Relaxed structures: P-4m2 Ga2AsP(100) [zincblende (110)] on Fddd SrN6(001)

5 cells of Ga2AsP(100) on 3 of SrN6(001), with [011] along [110]; the film is strained by +1.4% and −3.9% in the plane and +1.2% along its normal. The learned potential PET-MAD placed the film on the substrate, for up to three pairs of terminations. DFT then relaxed up to 6 Å on each side of the interface, with the rest of the substrate held and the rest of the film rigid, and the same atoms of each slab alone.

The interface (30 As, 60 Ga, 126 N, 30 P and 21 Sr atoms), relaxed in r2SCAN+rVV10:
267
Lattice="3.0525 5.7837 0 -15.2623 5.7837 0 0 0 57.6" pbc="T T F"
N 0.957 1.886 6.946
N -4.596 2.918 6.937
N 1.509 2.918 6.937
N -10.147 3.95 6.911
N -4.042 3.95 6.911
N 2.063 3.95 6.911
N -8.201 7.67 6.946
N -2.096 7.67 6.946
N -7.648 8.702 6.937
Sr -0.007 0.013 8.364
Sr -9.164 5.797 8.364
Sr -3.059 5.797 8.364
N -0.646 2.128 9.815
N -7.635 2.893 9.783
N -1.53 2.893 9.783
N -8.52 3.658 9.784
N -2.415 3.658 9.784
N -11.309 5.036 9.773
N -5.204 5.036 9.773
N 0.901 5.036 9.773
N -12.211 5.781 9.792
N -6.106 5.781 9.792
N -0.001 5.781 9.792
N -13.112 6.527 9.773
N -7.008 6.527 9.773
N -0.903 6.527 9.773
N -9.804 7.911 9.815
N -3.699 7.911 9.815
N -10.688 8.677 9.783
N -11.572 9.442 9.784
Sr -4.579 2.892 11.258
Sr 1.526 2.892 11.258
Sr -7.631 8.676 11.258
N 0 0 12.71
N -2.415 2.12 12.692
N -7.631 2.892 12.709
N -1.526 2.892 12.709
N -6.742 3.663 12.692
N -0.638 3.663 12.692
N -10.046 5.012 12.727
N -3.941 5.012 12.727
N 2.164 5.012 12.727
N -9.157 5.784 12.71
N -3.053 5.784 12.71
N -14.374 6.555 12.727
N -8.269 6.555 12.727
N -2.164 6.555 12.727
N -11.572 7.904 12.692
N -5.467 7.904 12.692
N -10.684 8.675 12.709
N -9.795 9.447 12.692
Sr -12.21 5.784 14.161
Sr -6.105 5.784 14.161
Sr 0 5.784 14.161
N 0 0 15.612
N -0.889 0.771 15.595
N -3.69 2.12 15.63
N -4.579 2.892 15.613
N 1.526 2.892 15.613
N -5.467 3.663 15.63
N 0.638 3.663 15.63
N -8.269 5.012 15.595
N -2.164 5.012 15.595
N -9.157 5.784 15.612
N -3.053 5.784 15.612
N -10.046 6.555 15.595
N -3.941 6.555 15.595
N -12.847 7.904 15.63
N -6.742 7.904 15.63
N -7.631 8.675 15.613
N -8.52 9.447 15.63
N -11.321 10.796 15.595
Sr -7.631 2.892 17.064
Sr -1.526 2.892 17.064
Sr -10.684 8.675 17.064
N -5.467 2.12 18.498
N 0.638 2.12 18.498
N -4.579 2.892 18.515
N 1.526 2.892 18.515
N -3.69 3.663 18.498
N -13.098 5.012 18.533
N -6.994 5.012 18.533
N -0.889 5.012 18.533
N -12.21 5.784 18.516
N -6.105 5.784 18.516
N 0 5.784 18.516
N -11.321 6.555 18.533
N -5.216 6.555 18.533
N 0.889 6.555 18.533
N -8.52 7.904 18.498
N -7.631 8.675 18.515
N -12.847 9.447 18.498
N -6.742 9.447 18.498
Sr 0 0 19.967
Sr -9.157 5.784 19.967
Sr -3.053 5.784 19.967
N -0.638 2.12 21.436
N -7.631 2.892 21.419
N -1.526 2.892 21.419
N -8.52 3.663 21.436
N -2.415 3.663 21.436
N -11.321 5.012 21.401
N -5.216 5.012 21.401
N 0.889 5.012 21.401
N -12.21 5.784 21.417
N -6.105 5.784 21.417
N 0 5.784 21.417
N -13.098 6.555 21.401
N -6.994 6.555 21.401
N -0.889 6.555 21.401
N -9.795 7.904 21.436
N -3.69 7.904 21.436
N -10.684 8.675 21.419
N -11.572 9.447 21.436
Sr -7.621 8.688 22.829
Sr -4.603 2.872 22.878
Sr -13.679 8.696 22.968
N -9.938 5.077 24.12
N 2.272 5.287 24.07
N -2.538 1.994 24.227
N -1.642 2.745 24.243
N -0.75 3.504 24.244
N -11.364 7.91 24.241
N -5.427 7.934 24.207
N -7.612 2.924 24.346
N -9.053 5.824 24.255
N -15.063 5.888 24.274
N -4.014 5.026 24.392
N -3.085 5.743 24.386
N -2.159 6.458 24.398
N -8.174 6.588 24.418
N -10.506 8.695 24.379
N -6.735 3.692 24.466
N -14.079 6.504 24.477
N -9.634 9.472 24.49
Sr -0.013 5.49 25.752
Sr -6.06 5.919 25.791
Sr -11.912 5.826 25.87
N 1.637 3.431 25.972
N -12.721 8.822 26.567
N -2.353 2.567 27.023
N -9.187 3.498 27.015
N -2.804 3.638 26.992
N -9.679 4.556 26.977
N -1.833 1.505 27.115
N -5.596 8.238 27.13
N -11.791 8.345 27.138
P -2.103 7.034 28.346
P -13.758 5.809 28.407
P -8.794 8.172 28.43
P -0.097 3.769 28.611
P -6.83 4.802 28.575
Ga -0.381 1.442 28.741
Ga -10.866 9.246 28.741
Ga -4.066 8.277 28.778
Ga -2.183 4.778 28.895
Ga -8.876 5.906 28.878
Ga -4.082 1.702 30.468
Ga -12.672 6.32 30.477
Ga -7.745 8.627 30.501
As -1.83 0.726 30.565
As -3.702 4.074 30.604
As -10.463 5.227 30.551
Ga -5.816 5.254 30.634
As -5.513 7.626 30.596
As -12.256 8.686 30.618
Ga 0.918 4.133 30.655
P -13.765 5.817 32.541
Ga -9.162 5.813 32.547
P -2.15 6.99 32.529
P -8.864 8.136 32.548
Ga -0.575 1.223 32.573
P -0.311 3.549 32.584
P -7.05 4.695 32.57
Ga -2.408 4.659 32.577
Ga -4.23 8.148 32.578
Ga -10.955 9.265 32.569
Ga -4.03 1.738 34.542
As -3.693 4.106 34.543
Ga 0.854 4.051 34.542
Ga -5.861 5.208 34.542
As -10.408 5.263 34.543
Ga -12.577 6.365 34.542
As 1.191 6.42 34.543
As -5.524 7.576 34.543
As -12.24 8.733 34.543
Ga -7.693 8.678 34.542
Ga -0.595 1.213 36.522
P -0.338 3.534 36.52
P -7.053 4.691 36.52
Ga -2.426 4.683 36.522
P -13.769 5.848 36.52
Ga -9.142 5.84 36.522
P -2.169 7.005 36.52
P -8.885 8.161 36.52
Ga -4.258 8.153 36.522
Ga -10.973 9.31 36.522
Ga -4.03 1.738 38.5
As -3.693 4.106 38.501
Ga 0.854 4.051 38.5
Ga -5.861 5.208 38.5
As -10.408 5.263 38.501
Ga -12.577 6.365 38.5
As 1.191 6.42 38.501
As -5.524 7.576 38.501
As -12.24 8.733 38.501
Ga -7.693 8.678 38.5
Ga -0.595 1.213 40.48
P -0.338 3.534 40.479
P -7.053 4.691 40.479
Ga -2.426 4.683 40.48
P -13.769 5.848 40.479
Ga -9.142 5.84 40.48
P -2.169 7.005 40.479
P -8.885 8.161 40.479
Ga -4.258 8.153 40.48
Ga -10.973 9.31 40.48
Ga -4.03 1.738 42.458
As -3.693 4.106 42.459
Ga 0.854 4.051 42.458
Ga -5.861 5.208 42.458
As -10.408 5.263 42.459
Ga -12.577 6.365 42.458
As 1.191 6.42 42.459
As -5.524 7.576 42.459
As -12.24 8.733 42.459
Ga -7.693 8.678 42.458
Ga -0.595 1.213 44.438
P -0.338 3.534 44.437
P -7.053 4.691 44.437
Ga -2.426 4.683 44.438
P -13.769 5.848 44.437
Ga -9.142 5.84 44.438
P -2.169 7.005 44.437
P -8.885 8.161 44.437
Ga -4.258 8.153 44.438
Ga -10.973 9.31 44.438
Ga -4.01 1.756 46.383
As -3.663 4.128 46.446
Ga 0.874 4.07 46.383
Ga -5.841 5.227 46.383
As -10.378 5.285 46.446
Ga -12.556 6.383 46.383
As 1.221 6.441 46.446
As -5.494 7.598 46.446
Ga -7.673 8.697 46.383
As -12.209 8.755 46.446
P -0.329 3.533 48.349
P -7.044 4.689 48.349
P -13.759 5.846 48.349
P -2.16 7.003 48.349
P -8.876 8.16 48.349
Ga -0.594 1.206 48.508
Ga -2.425 4.676 48.508
Ga -9.141 5.833 48.508
Ga -4.257 8.147 48.508
Ga -10.972 9.303 48.508
Ga -3.652 1.932 49.926
Ga 1.232 4.246 49.926
Ga -5.483 5.402 49.926
Ga -12.199 6.559 49.926
Ga -7.315 8.873 49.926
As -1.696 0.733 50.665
As -3.528 4.203 50.665
As -10.243 5.36 50.665
As -5.359 7.673 50.665
As -12.075 8.83 50.665

The strained slab of P-4m2 Ga2AsP(100) [zincblende (110)] alone (30 As, 60 Ga and 30 P atoms), relaxed in r2SCAN+rVV10:
120
Lattice="3.0525 5.7837 0 -15.2623 5.7837 0 0 0 35.84" pbc="T T F"
P -0.17 3.63 6.796
P -6.886 4.787 6.796
P -13.601 5.944 6.796
P -2.002 7.1 6.796
P -8.717 8.258 6.796
Ga -0.255 1.378 7.341
Ga -2.086 4.849 7.341
Ga -8.802 6.006 7.341
Ga -3.918 8.319 7.341
Ga -10.634 9.476 7.341
Ga -4.052 1.75 8.903
Ga 0.831 4.063 8.903
Ga -5.884 5.22 8.903
Ga -12.599 6.377 8.903
Ga -7.715 8.69 8.903
As -3.703 4.123 8.956
As -10.419 5.28 8.956
As 1.181 6.437 8.956
As -5.535 7.594 8.956
As -12.25 8.75 8.956
Ga -0.58 1.212 10.946
P -0.32 3.542 10.926
P -7.035 4.699 10.926
Ga -2.412 4.682 10.946
Ga -9.127 5.839 10.946
P -13.751 5.855 10.926
P -2.152 7.012 10.926
P -8.867 8.169 10.926
Ga -4.243 8.152 10.946
Ga -10.959 9.309 10.946
Ga -4.034 1.755 12.912
As -3.697 4.123 12.914
Ga 0.85 4.068 12.912
Ga -5.865 5.225 12.912
As -10.412 5.28 12.914
Ga -12.581 6.381 12.912
As 1.187 6.437 12.914
As -5.528 7.593 12.914
Ga -7.697 8.695 12.912
As -12.244 8.75 12.914
Ga -0.599 1.23 14.893
P -0.342 3.551 14.891
P -7.057 4.708 14.891
Ga -2.43 4.7 14.893
P -13.773 5.865 14.891
Ga -9.146 5.857 14.893
P -2.173 7.021 14.891
P -8.889 8.178 14.891
Ga -4.262 8.17 14.893
Ga -10.977 9.327 14.893
Ga -4.034 1.755 16.87
As -3.697 4.123 16.872
Ga 0.85 4.068 16.87
Ga -5.865 5.225 16.87
As -10.412 5.28 16.872
Ga -12.581 6.381 16.87
As 1.187 6.437 16.872
As -5.528 7.593 16.872
Ga -7.697 8.695 16.87
As -12.244 8.75 16.872
P -0.342 3.551 18.849
P -7.057 4.708 18.849
P -13.773 5.865 18.849
P -2.173 7.021 18.849
P -8.889 8.178 18.849
Ga -0.599 1.23 18.851
Ga -2.43 4.7 18.851
Ga -9.146 5.857 18.851
Ga -4.262 8.17 18.851
Ga -10.977 9.327 18.851
Ga -4.034 1.755 20.828
As -3.697 4.123 20.83
Ga 0.85 4.068 20.828
Ga -5.865 5.225 20.828
As -10.412 5.28 20.83
Ga -12.581 6.381 20.828
As 1.187 6.437 20.83
As -5.528 7.593 20.83
Ga -7.697 8.695 20.828
As -12.244 8.75 20.83
Ga -0.599 1.23 22.809
P -0.342 3.551 22.807
P -7.057 4.708 22.807
Ga -2.43 4.7 22.809
P -13.773 5.865 22.807
Ga -9.146 5.857 22.809
P -2.173 7.021 22.807
P -8.889 8.178 22.807
Ga -4.262 8.17 22.809
Ga -10.977 9.327 22.809
Ga -4.014 1.773 24.753
As -3.666 4.145 24.817
Ga 0.87 4.087 24.753
Ga -5.845 5.244 24.753
As -10.382 5.301 24.817
Ga -12.56 6.4 24.753
As 1.218 6.458 24.817
As -5.498 7.615 24.817
Ga -7.676 8.714 24.753
As -12.213 8.772 24.817
P -0.333 3.55 26.72
P -7.048 4.706 26.72
P -13.764 5.863 26.72
P -2.164 7.02 26.72
P -8.88 8.177 26.72
Ga -0.598 1.223 26.878
Ga -2.429 4.693 26.878
Ga -9.145 5.85 26.878
Ga -4.261 8.163 26.878
Ga -10.976 9.32 26.878
Ga -3.656 1.949 28.296
Ga 1.228 4.262 28.296
Ga -5.487 5.419 28.296
Ga -12.203 6.576 28.296
Ga -7.319 8.889 28.296
As -1.7 0.75 29.036
As -3.532 4.22 29.036
As -10.247 5.377 29.036
As -5.363 7.69 29.036
As -12.079 8.847 29.036

The interface (30 As, 60 Ga, 126 N, 30 P and 21 Sr atoms), relaxed in r2SCAN+rVV10:
267
Lattice="3.0525 5.7837 0 -15.2623 5.7837 0 0 0 57.6" pbc="T T F"
N -13.376 5.602 6.783
N -7.271 5.602 6.783
N -1.166 5.602 6.783
N -12.219 5.762 6.788
N -6.114 5.762 6.788
N -0.009 5.762 6.788
N -11.061 5.923 6.79
N -4.956 5.923 6.79
N 1.149 5.923 6.79
Sr -0.006 0.007 8.399
Sr -9.164 5.791 8.399
Sr -3.059 5.791 8.399
N -0.603 2.186 9.73
N -7.633 2.9 9.711
N -1.528 2.9 9.711
N -8.559 3.614 9.725
N -2.454 3.614 9.725
N -9.76 7.97 9.73
N -3.655 7.97 9.73
N -10.686 8.684 9.711
N -11.611 9.397 9.725
N -11.318 5.034 9.834
N -5.213 5.034 9.834
N 0.892 5.034 9.834
N -12.212 5.788 9.841
N -6.107 5.788 9.841
N -0.002 5.788 9.841
N -13.105 6.544 9.823
N -7 6.544 9.823
N -0.895 6.544 9.823
Sr -4.581 2.894 11.278
Sr 1.524 2.894 11.278
Sr -7.633 8.678 11.278
N 0 0 12.72
N -2.415 2.12 12.702
N -7.631 2.892 12.719
N -1.526 2.892 12.719
N -6.742 3.663 12.702
N -0.638 3.663 12.702
N -10.046 5.012 12.737
N -3.941 5.012 12.737
N 2.164 5.012 12.737
N -9.157 5.784 12.72
N -3.053 5.784 12.72
N -14.374 6.555 12.737
N -8.269 6.555 12.737
N -2.164 6.555 12.737
N -11.572 7.904 12.702
N -5.467 7.904 12.702
N -10.684 8.675 12.719
N -9.795 9.447 12.702
Sr -12.21 5.784 14.171
Sr -6.105 5.784 14.171
Sr 0 5.784 14.171
N 0 0 15.622
N -0.889 0.771 15.605
N -3.69 2.12 15.64
N -4.579 2.892 15.623
N 1.526 2.892 15.623
N -5.467 3.663 15.64
N 0.638 3.663 15.64
N -8.269 5.012 15.605
N -2.164 5.012 15.605
N -9.157 5.784 15.622
N -3.053 5.784 15.622
N -10.046 6.555 15.605
N -3.941 6.555 15.605
N -12.847 7.904 15.64
N -6.742 7.904 15.64
N -7.631 8.675 15.623
N -8.52 9.447 15.64
N -11.321 10.796 15.605
Sr -7.631 2.892 17.074
Sr -1.526 2.892 17.074
Sr -10.684 8.675 17.074
N -5.467 2.12 18.508
N 0.638 2.12 18.508
N -4.579 2.892 18.524
N 1.526 2.892 18.524
N -3.69 3.663 18.508
N -13.098 5.012 18.543
N -6.994 5.012 18.543
N -0.889 5.012 18.543
N -12.21 5.784 18.526
N -6.105 5.784 18.526
N 0 5.784 18.526
N -11.321 6.555 18.543
N -5.216 6.555 18.543
N 0.889 6.555 18.543
N -8.52 7.904 18.508
N -7.631 8.675 18.524
N -12.847 9.447 18.508
N -6.742 9.447 18.508
Sr 0 0 19.977
Sr -9.157 5.784 19.977
Sr -3.053 5.784 19.977
N -0.638 2.12 21.445
N -7.631 2.892 21.428
N -1.526 2.892 21.428
N -8.52 3.663 21.445
N -2.415 3.663 21.445
N -11.321 5.012 21.41
N -5.216 5.012 21.41
N 0.889 5.012 21.41
N -12.21 5.784 21.427
N -6.105 5.784 21.427
N 0 5.784 21.427
N -13.098 6.555 21.41
N -6.994 6.555 21.41
N -0.889 6.555 21.41
N -9.795 7.904 21.445
N -3.69 7.904 21.445
N -10.684 8.675 21.428
N -11.572 9.447 21.445
Sr 1.494 2.907 22.863
Sr -7.603 8.656 22.855
Sr -4.565 2.902 22.965
N -0.076 0.036 24.205
N -10.079 5.073 24.192
N 2.033 5.131 24.199
N -9.129 5.758 24.176
N -8.183 6.446 24.199
N -14.39 6.508 24.246
N -11.639 7.934 24.235
N -4.002 5.153 24.303
N -3.036 5.818 24.316
N -10.687 8.61 24.266
N -9.737 9.294 24.276
N -2.071 6.483 24.366
N -7.616 2.94 24.535
N -6.666 3.626 24.544
N -0.573 3.599 24.511
N -5.512 8.036 24.502
N -2.454 2.201 24.569
N -1.513 2.901 24.552
Sr -12.274 5.728 25.6
Sr -6.145 5.89 25.903
Sr 0.088 5.742 25.961
N -11.45 9.944 26.572
N -10.221 6.963 26.669
N -9.437 6.136 26.86
N -12.098 10.841 26.89
N -2.409 4.747 27.055
N -8.606 5.306 27.07
N -3.124 5.672 27.1
N -0.518 0.236 27.238
N -3.794 6.641 27.189
P 0.773 3.337 28.503
P -5.869 4.395 28.63
P -7.58 7.96 28.608
P -12.644 5.646 28.669
P -0.852 6.863 28.724
Ga 0.529 1.041 28.879
Ga -2.962 7.87 28.904
Ga -1.146 4.564 29.039
Ga -7.835 5.63 28.986
Ga -9.564 9.128 29.028
Ga 1.855 3.797 30.586
Ga -4.832 4.915 30.683
As -9.352 5.016 30.736
Ga -11.527 6.114 30.689
As -4.454 7.285 30.707
Ga -6.61 8.425 30.693
As -11.199 8.483 30.67
As -0.794 0.373 30.762
Ga -2.923 1.509 30.788
As -2.636 3.88 30.771
P 0.766 3.263 32.661
P -5.982 4.412 32.694
Ga -1.316 4.414 32.726
P -12.679 5.574 32.693
Ga -8.062 5.572 32.707
Ga -14.758 6.716 32.716
P -1.093 6.742 32.721
P -7.8 7.898 32.686
Ga -3.186 7.867 32.697
Ga -9.904 9.03 32.685
As -0.79 0.376 34.676
Ga -2.958 1.478 34.675
As -2.621 3.846 34.676
Ga 1.925 3.792 34.675
Ga -4.79 4.948 34.675
As -9.337 5.003 34.676
Ga -11.505 6.105 34.675
As -4.453 7.317 34.676
Ga -6.621 8.418 34.675
As -11.168 8.473 34.676
Ga 0.476 0.953 36.655
P 0.734 3.275 36.654
P -5.982 4.431 36.654
Ga -1.355 4.424 36.655
P -12.697 5.588 36.654
Ga -8.07 5.58 36.655
P -1.098 6.745 36.654
P -7.813 7.902 36.654
Ga -3.187 7.894 36.655
Ga -9.902 9.05 36.655
As -0.79 0.376 38.634
Ga -2.958 1.478 38.633
As -2.621 3.846 38.634
Ga 1.925 3.792 38.633
Ga -4.79 4.948 38.633
As -9.337 5.003 38.634
Ga -11.505 6.105 38.633
As -4.453 7.317 38.634
Ga -6.621 8.418 38.633
As -11.168 8.473 38.634
Ga 0.476 0.953 40.614
P 0.734 3.275 40.612
P -5.982 4.431 40.612
Ga -1.355 4.424 40.614
P -12.697 5.588 40.612
Ga -8.07 5.58 40.614
P -1.098 6.745 40.612
P -7.813 7.902 40.612
Ga -3.187 7.894 40.614
Ga -9.902 9.05 40.614
As -0.79 0.376 42.592
Ga -2.958 1.478 42.591
As -2.621 3.846 42.592
Ga 1.925 3.792 42.591
Ga -4.79 4.948 42.591
As -9.337 5.003 42.592
Ga -11.505 6.105 42.591
As -4.453 7.317 42.592
Ga -6.621 8.418 42.591
As -11.168 8.473 42.592
Ga 0.476 0.953 44.572
P 0.734 3.275 44.57
P -5.982 4.431 44.57
Ga -1.355 4.424 44.572
P -12.697 5.588 44.57
Ga -8.07 5.58 44.572
P -1.098 6.745 44.57
P -7.813 7.902 44.57
Ga -3.187 7.894 44.572
Ga -9.902 9.05 44.572
Ga -2.938 1.497 46.516
Ga 1.946 3.81 46.516
Ga -4.77 4.967 46.516
Ga -11.485 6.124 46.516
Ga -6.601 8.437 46.516
As -0.76 0.398 46.579
As -2.591 3.868 46.579
As -9.306 5.025 46.579
As -4.422 7.338 46.579
As -11.138 8.495 46.579
P 0.743 3.273 48.482
P -5.973 4.43 48.482
P -12.688 5.586 48.482
P -1.089 6.743 48.482
P -7.804 7.9 48.482
Ga 0.478 0.946 48.641
Ga -1.354 4.417 48.641
Ga -8.069 5.573 48.641
Ga -3.185 7.887 48.641
Ga -9.901 9.044 48.641
Ga -2.58 1.672 50.059
Ga -4.412 5.143 50.059
Ga -11.127 6.299 50.059
Ga -6.243 8.613 50.059
Ga -12.959 9.77 50.059
As -0.625 0.473 50.798
As -2.456 3.943 50.798
As -9.172 5.1 50.798
As -4.288 7.413 50.798
As -11.003 8.57 50.798

The interface (30 As, 60 Ga, 126 N, 30 P and 21 Sr atoms), relaxed in r2SCAN+rVV10:
267
Lattice="3.0525 5.7837 0 -15.2623 5.7837 0 0 0 57.6" pbc="T T F"
N 0.957 1.886 6.915
N -4.596 2.918 6.906
N 1.509 2.918 6.906
N -10.147 3.95 6.88
N -4.042 3.95 6.88
N 2.063 3.95 6.88
N -8.201 7.67 6.915
N -2.096 7.67 6.915
N -7.648 8.702 6.906
Sr -0.007 0.013 8.333
Sr -9.164 5.797 8.333
Sr -3.059 5.797 8.333
N -11.309 5.036 9.741
N -5.204 5.036 9.741
N 0.901 5.036 9.741
N -13.112 6.527 9.742
N -7.008 6.527 9.742
N -0.903 6.527 9.742
N -0.646 2.128 9.784
N -7.635 2.893 9.752
N -1.53 2.893 9.752
N -8.52 3.658 9.753
N -2.415 3.658 9.753
N -12.211 5.781 9.761
N -6.106 5.781 9.761
N -0.001 5.781 9.761
N -9.804 7.911 9.784
N -3.699 7.911 9.784
N -10.688 8.677 9.752
N -11.572 9.442 9.753
Sr -4.579 2.892 11.226
Sr 1.526 2.892 11.226
Sr -7.631 8.676 11.226
N 0 0 12.679
N -2.415 2.12 12.661
N -7.631 2.892 12.678
N -1.526 2.892 12.678
N -6.742 3.663 12.661
N -0.638 3.663 12.661
N -10.046 5.012 12.696
N -3.941 5.012 12.696
N 2.164 5.012 12.696
N -9.157 5.784 12.679
N -3.053 5.784 12.679
N -14.374 6.555 12.696
N -8.269 6.555 12.696
N -2.164 6.555 12.696
N -11.572 7.904 12.661
N -5.467 7.904 12.661
N -10.684 8.675 12.678
N -9.795 9.447 12.661
Sr -12.21 5.784 14.13
Sr -6.105 5.784 14.13
Sr 0 5.784 14.13
N 0 0 15.581
N -0.889 0.771 15.564
N -3.69 2.12 15.599
N -4.579 2.892 15.582
N 1.526 2.892 15.582
N -5.467 3.663 15.599
N 0.638 3.663 15.599
N -8.269 5.012 15.564
N -2.164 5.012 15.564
N -9.157 5.784 15.581
N -3.053 5.784 15.581
N -10.046 6.555 15.564
N -3.941 6.555 15.564
N -12.847 7.904 15.599
N -6.742 7.904 15.599
N -7.631 8.675 15.582
N -8.52 9.447 15.599
N -11.321 10.796 15.564
Sr -7.631 2.892 17.032
Sr -1.526 2.892 17.032
Sr -10.684 8.675 17.032
N -5.467 2.12 18.466
N 0.638 2.12 18.466
N -4.579 2.892 18.483
N 1.526 2.892 18.483
N -3.69 3.663 18.466
N -13.098 5.012 18.501
N -6.994 5.012 18.501
N -0.889 5.012 18.501
N -12.21 5.784 18.484
N -6.105 5.784 18.484
N 0 5.784 18.484
N -11.321 6.555 18.501
N -5.216 6.555 18.501
N 0.889 6.555 18.501
N -8.52 7.904 18.466
N -7.631 8.675 18.483
N -12.847 9.447 18.466
N -6.742 9.447 18.466
Sr 0 0 19.935
Sr -9.157 5.784 19.935
Sr -3.053 5.784 19.935
N -0.638 2.12 21.404
N -7.631 2.892 21.387
N -1.526 2.892 21.387
N -8.52 3.663 21.404
N -2.415 3.663 21.404
N -11.321 5.012 21.369
N -5.216 5.012 21.369
N 0.889 5.012 21.369
N -12.21 5.784 21.386
N -6.105 5.784 21.386
N 0 5.784 21.386
N -13.098 6.555 21.369
N -6.994 6.555 21.369
N -0.889 6.555 21.369
N -9.795 7.904 21.404
N -3.69 7.904 21.404
N -10.684 8.675 21.387
N -11.572 9.447 21.404
Sr 1.494 2.879 22.822
Sr -4.552 2.895 22.908
Sr -7.586 8.694 22.889
N -9.924 5.22 23.985
N -11.57 7.756 24.018
N -10.752 8.587 24.09
N -9.934 9.425 24.102
N -3.895 5.119 24.228
N -9.002 5.897 24.208
N -2.367 2.087 24.337
N 2.146 4.961 24.324
N 3.024 5.735 24.281
N -14.412 6.508 24.26
N -7.549 2.945 24.426
N -1.483 2.853 24.416
N -6.656 3.707 24.441
N -2.966 5.821 24.35
N -8.081 6.591 24.44
N -5.383 7.965 24.387
N -0.592 3.614 24.472
N -2.041 6.534 24.487
Sr -12.216 5.65 25.475
Sr 0.122 5.709 25.942
Sr -6.006 5.838 25.906
N -7.803 9.401 26.037
N -12.506 7.824 26.65
N -7.126 8.752 26.7
N -13 8.821 26.934
N -4.326 4.196 27.011
N -3.801 3.169 27.114
N -3.237 2.147 27.307
N 1.798 4.065 27.314
N -6.428 8.065 27.37
As 0.173 1.135 28.432
As -8.381 5.595 28.394
As -3.437 7.992 28.473
As -10.168 9.312 28.468
As -1.471 4.661 28.584
Ga -1.84 2.324 29.012
Ga -5.538 9.03 29.007
Ga -12.295 10.41 29.022
Ga -10.254 6.992 29.075
Ga -3.535 5.724 29.154
Ga -5.355 2.682 30.6
Ga -7.234 6.157 30.55
Ga -13.939 7.39 30.552
Ga -9.014 9.715 30.596
P -5.116 5.022 30.707
Ga -0.394 5.104 30.7
P -11.798 6.272 30.684
P -6.968 8.489 30.748
P -3.225 1.65 30.769
P 1.642 3.916 30.788
As 0.134 1.037 32.632
As -8.443 5.633 32.624
As -3.559 7.963 32.641
As -10.247 9.144 32.639
Ga -2.034 2.151 32.724
As -1.723 4.525 32.66
Ga -3.916 5.593 32.691
Ga -10.608 6.768 32.69
Ga -5.744 9.043 32.69
Ga -12.419 10.233 32.724
P -3.26 1.596 34.651
Ga -5.349 2.745 34.653
P 1.624 3.909 34.651
P -5.092 5.066 34.651
Ga -0.465 5.058 34.653
P -11.807 6.223 34.651
Ga -7.181 6.215 34.653
Ga -13.896 7.372 34.653
P -6.923 8.536 34.651
Ga -9.012 9.685 34.653
As 0.1 1.011 36.631
Ga -2.069 2.113 36.63
As -1.731 4.481 36.631
As -8.447 5.638 36.631
Ga -3.9 5.583 36.63
Ga -10.615 6.739 36.63
As -3.563 7.951 36.631
As -10.278 9.108 36.631
Ga -5.731 9.053 36.63
Ga -12.447 10.21 36.63
P -3.26 1.596 38.609
Ga -5.349 2.745 38.611
P 1.624 3.909 38.609
P -5.092 5.066 38.609
Ga -0.465 5.058 38.611
P -11.807 6.223 38.609
Ga -7.181 6.215 38.611
Ga -13.896 7.372 38.611
P -6.923 8.536 38.609
Ga -9.012 9.685 38.611
As 0.1 1.011 40.59
Ga -2.069 2.113 40.588
As -1.731 4.481 40.59
As -8.447 5.638 40.59
Ga -3.9 5.583 40.588
Ga -10.615 6.739 40.588
As -3.563 7.951 40.59
As -10.278 9.108 40.59
Ga -5.731 9.053 40.588
Ga -12.447 10.21 40.588
P -3.26 1.596 42.567
Ga -5.349 2.745 42.569
P 1.624 3.909 42.567
P -5.092 5.066 42.567
Ga -0.465 5.058 42.569
P -11.807 6.223 42.567
Ga -7.181 6.215 42.569
Ga -13.896 7.372 42.569
P -6.923 8.536 42.567
Ga -9.012 9.685 42.569
As 0.1 1.011 44.548
Ga -2.069 2.113 44.546
As -1.731 4.481 44.548
As -8.447 5.638 44.548
Ga -3.9 5.583 44.546
Ga -10.615 6.739 44.546
As -3.563 7.951 44.548
As -10.278 9.108 44.548
Ga -5.731 9.053 44.546
Ga -12.447 10.21 44.546
P -3.237 1.585 46.529
Ga -5.331 2.725 46.513
P 1.647 3.898 46.529
Ga -0.447 5.038 46.513
P -5.069 5.055 46.529
P -11.784 6.212 46.529
Ga -7.163 6.195 46.513
Ga -13.878 7.352 46.513
P -6.9 8.525 46.529
Ga -8.994 9.665 46.513
As 0.098 1.008 48.5
As -1.733 4.479 48.5
As -8.449 5.635 48.5
As -3.565 7.949 48.5
As -10.28 9.105 48.5
Ga -2.077 2.112 48.553
Ga -3.909 5.582 48.553
Ga -10.624 6.739 48.553
Ga -5.74 9.052 48.553
Ga -12.456 10.209 48.553
Ga -5.005 2.88 50.119
Ga -0.121 5.194 50.119
Ga -6.837 6.351 50.119
Ga -13.552 7.508 50.119
Ga -8.668 9.821 50.119
P -3.085 1.665 50.655
P 1.799 3.979 50.655
P -4.917 5.135 50.655
P -11.632 6.292 50.655
P -6.748 8.606 50.655
